Relaxed structures from a DFT study of interstitial H in amorphous In-Ga oxide (In:Ga = 2:1)

They can include metastable forms and reference structures, such as a clean host or a free molecule. Learned potentials proposed many of the starting structures, and made any amorphous part.

A periodic cell (Ga24HIn48O108, charge -1), relaxed in HSE06:
181
Lattice="13.1454 0 0 0 13.1454 0 0 0 13.1454" pbc="T T T"
Ga 4.729 2.691 0.063
Ga 10.76 2.673 0.123
In 7.677 0.684 0.279
O 11.863 6.066 0.294
O 9.687 8.205 0.516
O 3.318 11.682 0.474
In 11.812 12.702 0.512
O 4.7 6.522 0.585
O 9.412 12.609 0.604
O 11.375 10.623 0.74
O 7.163 5.147 0.78
O 2.355 8.666 0.815
O 7.247 10.05 0.84
O 5.899 12.766 0.787
O 9.082 2.206 0.939
O 1.444 5.714 0.889
O 0.548 0.877 0.999
O 3.72 1.129 0.963
O 6.273 2.28 1.075
O 3.541 3.72 1.133
In 8.014 6.995 1.128
In 9.253 10.554 1.064
In 12.992 4.534 1.43
In 5.452 10.932 1.558
O 1.054 10.879 1.79
In 2.225 12.942 1.846
O 11.416 3.073 1.945
In 10.95 7.023 1.888
In 7.687 3.611 2.022
Ga 12.59 9.911 1.971
O 12.844 8.07 2.063
H 7.655 0.435 2.452
In 5.225 0.972 2.486
O 9.3 5.675 2.489
O 4.489 9.375 2.451
O 11.462 0.049 2.604
In 9.435 0.733 2.56
In 5.214 5.993 2.612
Ga 2.806 3.741 2.782
O 6.85 7.378 2.77
In 2.459 9.556 2.785
In 12.893 1.672 2.864
O 0.995 3.415 2.946
O 9.338 11.306 3.042
O 12.157 5.623 3.14
O 3.961 12.432 3.114
O 6.143 4.288 3.291
O 10.037 8.192 3.349
O 3.383 5.356 3.399
O 8.881 2.77 3.595
O 1.327 0.425 3.734
In 10.509 4.131 3.679
Ga 0.287 6.904 3.722
O 11.963 10.289 3.656
O 6.263 11.159 3.705
O 3.69 2.397 3.755
O 1.859 7.927 3.879
Ga 10.913 11.819 4.038
In 5.771 8.831 4.093
O 6.159 1.412 4.236
In 8.609 6.94 4.305
O 1.601 10.662 4.548
O 11.961 2.622 4.58
O 4.816 7.071 4.644
Ga 4.664 11.606 4.62
O 9.609 0.251 4.691
Ga 10.944 9.008 4.737
In 8.114 10.909 4.666
In 5.299 3.354 4.904
O 1.194 5.704 4.904
O 7.685 8.832 4.94
Ga 2.975 6.465 4.965
Ga 0.797 12.24 4.963
O 12.47 7.839 5.122
In 7.977 1.613 5.199
O 4.354 9.927 5.249
In 0.348 3.894 5.341
O 9.892 5.309 5.313
O 12.158 12.533 5.33
In 3 1.249 5.354
O 7.289 5.938 5.513
O 10.164 10.621 5.475
In 1.087 9.029 5.734
In 11.125 1.147 5.984
O 4.18 12.699 6.014
O 4.146 5.141 6.133
O 9.948 7.992 6.085
O 1.815 2.798 6.301
O 6.893 3.147 6.279
Ga 5.68 6.325 6.307
O 2.566 7.728 6.436
O 1.616 13.068 6.443
In 11.345 6.49 6.468
O 4.444 2.283 6.617
O 7.414 10.808 6.624
O 9.556 2.446 6.666
In 8.266 4.606 6.784
O 12.306 4.737 6.816
O 7.376 0.601 7.022
O 12.683 9.959 7.003
O 5.795 8.018 7.135
In 8.345 8.972 7.099
In 3.992 9.129 7.156
In 10.992 11.165 7.347
O 12.359 1.956 7.426
O 2.181 10.406 7.46
Ga 3.114 12.059 7.458
In 3.27 3.912 7.579
Ga 6.05 2.077 7.776
O 10.355 13.102 7.77
O 6.443 5.456 7.922
In 6.443 12.052 7.89
In 1.022 1.343 8.005
Ga 8.923 1.283 8.059
In 11.278 3.556 8.232
O 4.609 11.08 8.212
O 9.571 4.839 8.38
O 11.288 6.992 8.527
Ga 0.683 10.02 8.475
O 9.569 10.171 8.465
O 8.225 7.598 8.679
O 2.571 0.054 8.845
O 7.607 2.413 8.835
O 2.224 5.348 8.941
O 5.444 0.657 9.005
O 2.149 2.749 9.036
O 4.846 3.282 8.976
Ga 9.596 6.511 9.177
In 6.135 7.646 9.166
O 0.761 8.344 9.211
O 3.917 8.502 9.196
O 10.102 2.05 9.462
Ga 5.911 4.675 9.499
O 12.992 11.248 9.504
O 7.653 12.174 9.632
In 2.473 7.2 9.778
O 12.501 4.026 9.852
Ga 1.186 4.176 9.934
Ga 12.351 7.6 9.897
O 6.367 9.522 10.034
Ga 9.02 10.967 10.032
O 0.111 1.013 10.148
In 3.718 1.669 10.051
In 11.243 0.564 10.288
O 5.22 6.226 10.324
In 4.415 10.333 10.315
In 1.368 12.433 10.488
Ga 6.409 0.195 10.578
In 8.529 2.961 10.671
O 7.261 4.538 10.72
O 10.523 11.851 10.736
O 11.174 8.734 10.781
O 2.445 10.689 10.845
O 0.018 6.408 11.036
O 9.939 6.436 10.979
O 5.224 12.066 11.306
O 7.748 1.134 11.444
In 12.049 10.484 11.369
O 8.832 9.818 11.519
O 2.491 0.691 11.617
O 1.828 3.65 11.574
In 11.594 5.035 11.561
O 5.001 1.451 11.728
O 2.687 7.003 11.844
Ga 9.655 8.106 11.759
O 10.008 3.711 11.932
O 4.712 4.132 12.024
In 6.818 9.363 12.053
In 0.714 1.895 12.179
In 6.176 5.639 12.182
O 7.477 7.398 12.26
O 0.152 11.947 12.257
O 11.431 1.129 12.377
O 0.213 9.184 12.374
O 4.745 9.357 12.372
Ga 4.217 13.054 12.635
O 12.559 3.455 12.805
In 2.958 5.036 12.75
In 1.796 10.434 12.846
In 0.589 7.303 13.028
Ga 3.804 7.977 13.085

A periodic cell (Ga24In48O108), relaxed in r2SCAN:
180
Lattice="13.1454 0 0 0 13.1454 0 0 0 13.1454" pbc="T T T"
Ga 4.731 2.732 0.028
Ga 10.759 2.645 0.119
In 7.563 0.95 0.2
O 11.79 5.922 0.315
O 9.665 8.229 0.508
O 3.404 11.654 0.459
O 4.701 6.58 0.557
O 11.26 10.782 0.612
In 12.149 12.712 0.595
O 7.248 5.51 0.802
O 2.353 8.683 0.812
O 5.937 12.833 0.846
O 3.719 1.146 0.912
O 9.007 2.384 0.935
O 1.421 5.666 0.901
O 7.193 9.902 0.854
O 0.671 0.917 0.998
In 7.719 7.585 1.045
In 9.172 10.704 1.004
O 8.955 12.807 1.008
O 6.271 2.431 1.091
O 3.502 3.717 1.088
In 12.964 4.462 1.448
In 5.443 10.997 1.633
Ga 12.558 9.78 1.68
O 1.014 10.935 1.739
In 2.289 12.903 1.844
In 10.785 6.853 1.851
O 11.393 2.889 1.974
In 7.794 3.897 2.012
O 12.764 7.923 2.023
In 9.63 0.995 2.52
In 5.174 1.077 2.468
O 4.488 9.38 2.455
In 5.197 6.055 2.605
O 11.545 13.143 2.591
O 9.29 5.427 2.654
Ga 2.804 3.77 2.754
O 6.817 7.435 2.849
In 2.439 9.582 2.79
In 12.952 1.641 2.92
O 1.003 3.404 2.987
O 9.374 11.083 3.024
O 4.002 12.428 3.098
O 6.136 4.334 3.24
O 12.119 5.52 3.168
O 9.967 8.047 3.322
O 3.361 5.388 3.357
O 11.961 10.162 3.441
O 8.863 2.721 3.6
O 1.398 0.419 3.738
O 3.717 2.42 3.715
Ga 0.239 6.889 3.654
O 6.297 11.176 3.724
In 10.513 4.08 3.824
O 1.826 7.925 3.849
Ga 10.957 11.706 3.898
O 6.209 1.38 4.167
In 5.763 8.863 4.152
In 8.567 6.87 4.348
O 9.553 0.188 4.535
O 1.605 10.645 4.534
O 11.958 2.564 4.615
Ga 10.923 8.946 4.624
Ga 4.707 11.646 4.636
O 4.776 7.093 4.655
In 8.168 10.911 4.681
In 5.323 3.394 4.877
O 1.172 5.72 4.875
Ga 2.939 6.484 4.933
Ga 0.803 12.216 4.934
O 7.69 8.813 4.975
O 12.439 7.806 5.077
In 7.985 1.578 5.2
O 12.158 12.472 5.229
In 2.999 1.252 5.318
In 0.35 3.906 5.309
O 4.333 9.972 5.258
O 10.234 10.565 5.406
O 9.85 5.249 5.469
O 7.226 5.87 5.527
In 1.044 8.999 5.713
In 11.092 1.037 5.957
O 4.189 12.727 6.017
O 4.123 5.12 6.088
O 9.943 7.97 6.066
O 1.794 2.774 6.284
O 6.881 3.126 6.256
Ga 5.635 6.322 6.315
O 2.536 7.707 6.436
O 1.605 13.039 6.419
In 11.349 6.487 6.485
O 4.437 2.282 6.59
O 7.455 10.801 6.635
O 9.549 2.379 6.651
O 12.314 4.705 6.824
In 8.221 4.578 6.868
O 7.307 0.572 6.985
O 12.672 9.885 7.014
O 5.791 8.025 7.123
In 8.324 8.922 7.105
In 3.962 9.115 7.138
In 10.979 11.08 7.317
Ga 3.069 12.049 7.415
O 12.31 1.834 7.457
O 2.148 10.388 7.458
In 3.265 3.907 7.558
O 10.23 12.994 7.581
Ga 6.036 2.046 7.733
O 6.368 5.45 7.948
In 6.415 12.01 7.876
Ga 8.897 1.178 8.042
In 1.025 1.345 7.955
In 11.262 3.492 8.199
O 4.558 11.086 8.184
O 9.507 4.713 8.534
Ga 0.657 10.009 8.492
O 9.579 10.101 8.49
O 11.248 6.932 8.561
O 8.207 7.537 8.691
O 2.551 0.046 8.82
O 7.599 2.393 8.771
O 2.214 5.348 8.912
O 5.433 0.633 9.004
O 2.14 2.735 9.022
O 4.831 3.264 8.98
Ga 9.556 6.441 9.225
In 6.119 7.654 9.176
O 3.903 8.495 9.181
O 0.716 8.353 9.283
O 10.106 1.967 9.408
Ga 5.834 4.685 9.545
O 12.954 11.236 9.521
O 7.725 12.261 9.549
O 12.502 4.021 9.829
In 2.448 7.198 9.769
Ga 1.185 4.16 9.895
Ga 12.28 7.606 9.921
O 6.373 9.631 9.86
In 3.748 1.651 10.024
Ga 9.052 11.025 9.988
In 4.363 10.351 10.244
O 0.126 1.067 10.296
O 5.171 6.259 10.363
In 1.35 12.437 10.449
Ga 6.473 0.219 10.54
In 11.247 0.647 10.466
In 8.568 3.04 10.528
O 7.265 4.594 10.691
O 10.528 11.9 10.717
O 11.129 8.747 10.835
O 2.394 10.651 10.826
O 9.916 6.428 11.021
O 13.118 6.451 11.093
O 5.372 12.01 11.338
O 7.826 1.186 11.355
O 1.893 3.704 11.539
In 11.588 5.011 11.538
In 11.963 10.509 11.455
O 2.587 0.646 11.587
O 8.831 9.986 11.572
O 5.085 1.445 11.732
Ga 9.531 8.123 11.751
O 10.059 3.628 11.856
O 2.62 7.051 11.852
In 6.765 9.631 11.899
O 4.764 4.18 12.013
O 7.477 7.619 12.062
In 0.904 1.948 12.193
In 6.245 5.716 12.176
O 4.712 9.357 12.239
O 0.24 11.92 12.229
O 11.22 0.979 12.558
Ga 4.296 13.045 12.63
In 2.988 5.1 12.741
O 12.579 3.359 12.804
O 0.005 9.256 12.801
In 1.818 10.432 12.841
Ga 3.793 8.02 13.042
In 0.528 7.268 13.085

A periodic cell (Ga24HIn48O108, charge +1), relaxed in r2SCAN:
181
Lattice="13.1454 0 0 0 13.1454 0 0 0 13.1454" pbc="T T T"
Ga 4.769 2.754 0.002
In 7.569 0.892 0.093
Ga 10.755 2.587 0.25
O 11.842 5.962 0.343
O 4.69 6.599 0.446
O 9.609 8.212 0.527
O 3.361 11.737 0.491
O 11.271 10.727 0.631
O 8.911 12.576 0.638
In 12.129 12.68 0.627
O 7.095 5.423 0.816
O 2.324 8.686 0.807
O 5.902 12.828 0.764
O 3.761 1.287 0.934
O 1.491 5.692 0.941
O 7.162 9.808 0.924
In 9.19 10.533 0.925
O 0.654 0.917 1.026
O 6.359 2.433 0.952
In 7.666 7.52 1.079
O 9.07 2.124 1.179
O 3.845 3.969 1.25
In 13.034 4.48 1.456
In 5.437 11.022 1.638
Ga 12.569 9.782 1.698
O 0.991 10.936 1.757
In 7.896 3.802 1.87
In 10.821 6.89 1.87
In 2.333 13.006 1.876
O 11.445 3.051 2.018
O 12.798 7.944 2.056
In 5.274 5.67 2.285
O 4.431 9.41 2.412
In 9.185 0.357 2.516
In 5.335 1.121 2.453
O 11.463 0.001 2.573
O 9.309 5.442 2.557
Ga 2.926 3.682 2.808
O 6.671 7.257 2.834
In 2.397 9.581 2.79
In 12.887 1.649 2.917
O 1.128 3.351 2.937
O 9.309 11.304 2.969
O 4.093 12.523 3.113
O 6.275 4.096 3.22
O 12.188 5.564 3.189
O 9.927 8.06 3.338
O 7.169 0.765 3.363
O 11.905 10.157 3.443
O 3.964 2.334 3.746
O 3.69 5.144 3.675
Ga 0.29 6.915 3.694
O 6.261 11.039 3.709
O 1.413 0.467 3.751
In 10.618 4.16 3.798
O 8.729 3.121 3.885
O 1.881 7.927 3.907
Ga 11.007 11.737 3.931
In 5.674 8.768 4.055
H 8.118 3.789 4.251
In 8.529 6.824 4.348
O 1.588 10.665 4.532
O 9.667 0.314 4.583
O 12.008 2.627 4.628
Ga 10.919 8.94 4.646
In 8.133 10.77 4.629
Ga 4.693 11.594 4.627
O 1.27 5.694 4.84
O 7.615 8.717 4.94
Ga 0.834 12.255 4.943
In 5.175 3.822 4.974
O 4.743 7.178 4.964
Ga 2.982 6.507 5.088
O 12.451 7.817 5.104
In 7.962 1.472 5.166
O 4.283 9.937 5.242
O 12.192 12.507 5.243
In 3.05 1.267 5.34
In 0.386 3.93 5.363
O 9.853 5.303 5.448
O 10.2 10.599 5.356
O 7.177 5.721 5.472
In 1.049 9.045 5.756
In 11.123 1.099 5.96
O 4.254 12.724 6.012
O 6.824 3.03 6.054
O 9.924 8.022 6.098
O 1.822 2.783 6.309
O 4.121 5.214 6.334
Ga 5.736 6.394 6.431
O 1.657 13.06 6.426
In 11.321 6.521 6.514
O 4.429 2.348 6.581
O 2.468 7.723 6.559
O 7.449 10.775 6.594
O 9.533 2.432 6.657
O 12.322 4.751 6.84
In 8.232 4.413 6.876
O 7.298 0.566 6.969
O 12.635 9.929 7.019
In 8.253 8.89 7.143
In 3.999 9.092 7.135
O 5.935 8.087 7.252
In 10.909 11.092 7.306
O 12.336 1.888 7.45
Ga 3.088 12.048 7.42
O 2.138 10.399 7.476
O 10.234 13.038 7.574
Ga 6.005 2.045 7.685
In 3.208 3.909 7.662
O 6.497 5.363 7.909
In 6.427 11.991 7.852
Ga 8.899 1.214 8.027
In 1.025 1.336 7.99
In 11.289 3.522 8.225
O 4.571 11.073 8.171
Ga 0.626 10.025 8.498
O 9.524 10.114 8.492
O 9.516 4.689 8.561
O 11.227 6.915 8.591
O 7.594 2.509 8.657
O 2.565 0.047 8.837
O 8.216 7.554 8.796
O 5.431 0.648 8.958
O 4.819 3.263 8.989
O 2.148 5.35 8.971
O 2.091 2.741 9.097
O 3.926 8.511 9.196
Ga 9.544 6.409 9.256
In 6.145 7.724 9.306
O 0.68 8.368 9.301
O 10.093 1.97 9.425
Ga 5.882 4.66 9.488
O 12.944 11.243 9.548
O 7.709 12.261 9.539
In 2.429 7.232 9.73
O 12.452 3.987 9.908
Ga 12.271 7.575 9.95
O 6.387 9.692 9.929
In 3.734 1.653 10.035
Ga 1.132 4.189 9.99
Ga 9.014 11.009 10.015
In 4.349 10.388 10.25
O 0.096 1.047 10.28
O 5.167 6.222 10.286
Ga 6.44 0.222 10.502
In 11.215 0.619 10.488
In 8.595 3.069 10.508
In 1.344 12.437 10.467
O 7.266 4.586 10.693
O 10.504 11.87 10.729
O 11.106 8.714 10.858
O 2.387 10.661 10.852
O 9.886 6.378 11.064
O 13.097 6.395 11.102
O 7.805 1.227 11.266
O 5.317 12.047 11.304
In 11.966 10.488 11.446
O 2.562 0.664 11.612
O 1.851 3.699 11.624
In 11.531 4.97 11.622
O 8.812 9.948 11.607
O 5.081 1.453 11.704
O 2.6 7.063 11.823
Ga 9.513 8.09 11.751
O 4.713 4.168 11.961
In 6.742 9.621 11.967
O 9.948 3.608 12.051
In 6.205 5.713 12.114
O 7.432 7.581 12.085
In 0.828 1.919 12.197
O 0.214 11.928 12.242
O 4.686 9.404 12.253
O 11.266 0.986 12.577
Ga 4.28 13.082 12.628
In 2.993 5.112 12.734
O 12.551 3.356 12.836
O 0.016 9.248 12.77
In 1.798 10.47 12.868
Ga 3.755 8.053 13.015
In 0.549 7.268 13.066

A periodic cell (Ga24HIn48O108, charge +1), relaxed in HSE06:
181
Lattice="13.1454 0 0 0 13.1454 0 0 0 13.1454" pbc="T T T"
Ga 4.763 2.754 0.012
In 7.547 0.892 0.113
Ga 10.747 2.589 0.255
O 11.832 5.952 0.34
O 4.678 6.587 0.447
O 9.611 8.197 0.534
O 3.335 11.755 0.5
O 11.256 10.737 0.635
In 12.134 12.683 0.633
O 8.873 12.583 0.674
O 7.083 5.404 0.823
O 2.337 8.692 0.793
O 5.887 12.817 0.773
O 1.47 5.695 0.904
O 7.179 9.814 0.918
In 9.183 10.552 0.948
O 0.653 0.913 1.022
O 3.76 1.284 0.95
O 6.344 2.421 0.971
In 7.69 7.481 1.089
O 9.053 2.138 1.182
O 3.829 3.962 1.243
In 13.033 4.479 1.444
Ga 12.56 9.777 1.686
In 5.465 11.015 1.651
O 0.984 10.91 1.764
In 7.874 3.797 1.889
In 10.825 6.882 1.87
In 2.339 13.023 1.88
O 11.444 3.055 2.017
O 12.781 7.942 2.055
In 5.265 5.681 2.289
In 9.182 0.375 2.524
In 5.33 1.104 2.459
O 9.302 5.451 2.549
O 4.42 9.457 2.455
O 11.462 0.011 2.566
Ga 2.926 3.678 2.804
O 6.657 7.271 2.815
In 2.383 9.571 2.775
In 12.891 1.659 2.91
O 1.131 3.346 2.889
O 9.303 11.317 2.986
O 4.092 12.541 3.132
O 6.265 4.119 3.231
O 12.186 5.565 3.172
O 9.932 8.049 3.338
O 7.168 0.794 3.367
O 11.889 10.16 3.43
O 1.407 0.467 3.737
O 3.68 5.146 3.658
Ga 0.277 6.914 3.695
O 6.269 11.05 3.716
O 3.963 2.337 3.758
In 10.621 4.169 3.781
O 8.735 3.138 3.887
O 1.866 7.926 3.892
Ga 11.01 11.745 3.921
In 5.668 8.763 4.067
H 8.135 3.805 4.258
In 8.539 6.83 4.348
O 1.584 10.663 4.534
O 9.673 0.354 4.574
O 12.028 2.647 4.623
Ga 10.919 8.944 4.633
In 8.13 10.755 4.63
Ga 4.689 11.588 4.626
O 1.262 5.687 4.832
O 4.743 7.159 4.941
O 7.611 8.716 4.935
Ga 0.839 12.263 4.937
In 5.174 3.808 4.973
Ga 2.976 6.51 5.064
O 12.449 7.823 5.108
In 7.967 1.481 5.168
O 12.196 12.523 5.221
In 3.066 1.268 5.349
O 4.321 9.939 5.275
O 10.201 10.603 5.348
In 0.385 3.938 5.397
O 9.867 5.314 5.423
O 7.201 5.742 5.479
In 1.042 9.053 5.746
In 11.136 1.113 5.951
O 4.245 12.718 6.012
O 6.836 3.033 6.054
O 9.927 8.03 6.088
O 1.836 2.793 6.31
O 4.13 5.197 6.319
Ga 5.732 6.384 6.418
O 1.665 13.076 6.414
In 11.311 6.523 6.508
O 2.466 7.742 6.526
O 4.445 2.347 6.581
O 7.464 10.766 6.599
O 9.546 2.438 6.653
O 12.31 4.76 6.845
In 8.236 4.425 6.861
O 7.305 0.565 6.968
O 12.645 9.966 7.017
In 8.277 8.894 7.138
In 3.986 9.095 7.148
O 5.896 8.066 7.248
In 10.898 11.099 7.285
O 12.348 1.898 7.449
Ga 3.098 12.05 7.43
O 2.146 10.408 7.484
O 10.241 13.043 7.544
Ga 6.019 2.04 7.69
In 3.232 3.906 7.666
In 6.44 11.986 7.848
O 6.5 5.343 7.894
Ga 8.919 1.226 8.011
In 1.039 1.345 7.97
In 11.294 3.525 8.232
O 4.584 11.081 8.188
O 9.535 4.714 8.511
Ga 0.631 10.029 8.496
O 9.535 10.126 8.483
O 11.22 6.946 8.573
O 7.609 2.491 8.664
O 2.544 0.049 8.834
O 8.207 7.55 8.761
O 5.435 0.653 8.962
O 4.825 3.262 8.992
O 2.162 5.346 8.975
O 2.104 2.735 9.089
Ga 9.546 6.42 9.236
O 3.903 8.508 9.198
In 6.137 7.721 9.282
O 0.676 8.363 9.283
O 10.098 1.959 9.435
Ga 5.909 4.651 9.482
O 12.978 11.227 9.58
O 7.686 12.219 9.554
In 2.411 7.23 9.729
O 12.462 4.01 9.898
Ga 12.262 7.583 9.941
In 3.743 1.646 10.035
Ga 1.145 4.176 9.98
O 6.364 9.655 9.96
Ga 9.023 10.997 10.019
O 0.082 1.042 10.321
O 5.219 6.215 10.283
In 4.353 10.379 10.268
Ga 6.43 0.194 10.503
In 11.211 0.624 10.527
In 8.582 3.022 10.529
In 1.348 12.443 10.483
O 7.267 4.541 10.708
O 10.513 11.868 10.72
O 11.121 8.728 10.866
O 2.405 10.682 10.882
O 9.902 6.395 11.039
O 13.073 6.415 11.107
O 7.78 1.2 11.287
O 5.279 12.062 11.299
In 11.978 10.495 11.448
O 2.557 0.679 11.606
O 1.842 3.703 11.622
In 11.535 4.965 11.62
O 8.805 9.919 11.589
O 5.06 1.46 11.718
O 2.603 7.051 11.807
Ga 9.542 8.091 11.764
O 9.963 3.593 12.029
O 4.708 4.173 11.976
In 6.753 9.553 11.979
In 6.208 5.689 12.118
O 7.441 7.544 12.12
In 0.838 1.926 12.202
O 4.7 9.39 12.265
O 0.209 11.922 12.256
O 11.227 0.971 12.604
Ga 4.267 13.083 12.634
In 2.989 5.109 12.734
O 12.547 3.344 12.838
O 0.012 9.249 12.787
In 1.794 10.474 12.88
Ga 3.751 8.037 12.996
In 0.533 7.269 13.056

A periodic cell (Ga24HIn48O108, charge +1), relaxed in r2SCAN:
181
Lattice="13.1454 0 0 0 13.1454 0 0 0 13.1454" pbc="T T T"
Ga 4.794 2.734 0.001
In 7.598 0.873 0.106
Ga 10.79 2.61 0.166
O 11.844 5.965 0.333
O 4.704 6.587 0.388
O 9.605 8.184 0.538
O 3.354 11.736 0.484
O 11.253 10.729 0.637
In 12.062 12.7 0.619
O 8.998 12.652 0.747
O 5.906 12.815 0.732
O 7.122 5.369 0.835
O 2.325 8.666 0.803
O 3.765 1.284 0.932
O 1.499 5.676 0.92
O 0.646 0.897 1.017
O 9.089 2.186 0.982
O 6.363 2.404 0.975
O 7.167 9.81 0.951
In 9.171 10.589 1.007
In 7.677 7.487 1.113
O 3.852 3.973 1.259
In 13.034 4.474 1.448
In 5.405 11.034 1.613
Ga 12.551 9.779 1.712
O 0.994 10.911 1.776
In 10.809 6.852 1.876
In 2.325 13.001 1.869
O 11.49 3.024 1.953
In 7.95 3.739 1.996
In 5.296 5.532 2.125
O 12.786 7.932 2.072
O 4.423 9.422 2.414
In 5.343 1.113 2.459
O 11.457 0.027 2.593
In 9.263 0.609 2.586
O 9.282 5.425 2.601
Ga 2.934 3.699 2.831
O 6.6 7.218 2.838
In 2.387 9.552 2.791
In 12.909 1.647 2.894
O 1.144 3.358 2.938
O 9.307 11.287 3
O 4.078 12.517 3.108
O 6.257 4.041 3.215
O 12.152 5.527 3.192
O 9.91 8.029 3.327
O 7.137 0.703 3.398
O 11.884 10.16 3.45
O 9.009 2.679 3.613
O 3.721 5.184 3.681
Ga 0.243 6.893 3.691
O 6.252 11.055 3.703
O 1.416 0.454 3.754
O 3.957 2.344 3.751
In 10.562 4.063 3.788
O 1.863 7.888 3.904
In 5.756 8.875 4.003
Ga 10.957 11.743 3.953
H 5.171 6.535 4.352
In 8.509 6.8 4.358
O 1.607 10.647 4.545
O 12.019 2.58 4.609
Ga 10.888 8.928 4.628
Ga 4.673 11.59 4.624
O 9.647 0.13 4.678
In 8.134 10.894 4.662
O 1.229 5.662 4.838
O 4.74 7.218 4.879
O 7.643 8.753 4.917
Ga 0.834 12.24 4.941
In 5.216 3.801 4.979
In 7.997 1.55 5.121
Ga 2.9 6.492 5.071
O 12.43 7.807 5.104
In 3.046 1.269 5.336
O 4.323 9.913 5.253
O 12.196 12.46 5.269
In 0.358 3.885 5.364
O 9.796 5.25 5.43
O 10.191 10.545 5.397
O 7.065 5.754 5.455
In 1.027 9.033 5.754
In 11.124 1.062 5.953
O 4.247 12.72 6.013
O 6.846 3.039 6.075
O 9.886 7.952 6.066
O 1.847 2.8 6.294
O 4.153 5.264 6.332
O 1.655 13.059 6.428
In 11.296 6.492 6.501
O 2.506 7.727 6.514
O 4.451 2.362 6.562
O 9.545 2.409 6.633
Ga 5.759 6.323 6.614
O 7.405 10.763 6.6
In 8.271 4.41 6.804
O 12.299 4.741 6.818
O 7.32 0.569 6.932
O 12.644 9.903 7.029
In 8.283 8.908 7.114
In 3.985 9.128 7.17
O 5.862 8.044 7.268
In 10.936 11.091 7.308
O 12.359 1.916 7.392
Ga 3.084 12.053 7.424
O 2.136 10.397 7.477
In 3.227 3.905 7.642
Ga 6.031 2.041 7.678
O 10.294 13.037 7.655
In 6.413 12.02 7.839
Ga 8.903 1.199 8.007
In 1.01 1.313 8.006
O 6.569 5.283 7.95
In 11.29 3.514 8.221
O 4.566 11.074 8.181
O 9.528 4.708 8.508
Ga 0.628 10.026 8.506
O 9.53 10.111 8.478
O 11.215 6.94 8.572
O 7.606 2.463 8.678
O 8.191 7.553 8.749
O 2.567 0.031 8.847
O 5.431 0.645 8.939
O 4.823 3.254 8.983
O 2.176 5.345 8.953
O 2.109 2.729 9.063
Ga 9.53 6.417 9.231
O 3.916 8.514 9.222
In 6.144 7.748 9.341
O 0.683 8.359 9.275
O 10.112 1.974 9.397
Ga 5.905 4.616 9.525
O 12.93 11.239 9.55
O 7.696 12.243 9.531
In 2.415 7.225 9.736
O 12.488 4.003 9.87
Ga 12.263 7.59 9.931
In 3.726 1.645 10.03
Ga 1.163 4.165 9.961
O 6.381 9.698 9.961
Ga 9.002 10.991 10.006
O 0.11 1.026 10.2
O 5.2 6.201 10.276
In 4.344 10.394 10.273
In 11.232 0.573 10.394
Ga 6.436 0.216 10.493
In 8.61 3.024 10.514
In 1.343 12.417 10.477
O 7.287 4.542 10.72
O 10.481 11.86 10.744
O 11.113 8.721 10.86
O 2.369 10.634 10.863
O 9.879 6.399 11.037
O 13.108 6.426 11.088
O 7.806 1.191 11.269
O 5.285 12.062 11.285
In 11.947 10.49 11.476
O 2.544 0.658 11.611
O 1.889 3.659 11.586
In 11.562 5 11.58
O 8.806 9.929 11.595
O 5.072 1.456 11.688
O 2.601 7.054 11.815
Ga 9.527 8.093 11.768
O 10.017 3.627 11.947
O 4.737 4.163 11.978
In 6.753 9.6 11.999
In 6.248 5.698 12.116
O 7.424 7.564 12.115
In 0.792 1.899 12.173
O 4.69 9.418 12.279
O 0.197 11.927 12.254
O 11.373 1.022 12.483
Ga 4.272 13.088 12.621
In 2.99 5.093 12.701
O 12.591 3.398 12.787
O -0.001 9.244 12.801
In 1.779 10.465 12.885
Ga 3.755 8.045 12.999
In 0.545 7.266 13.076
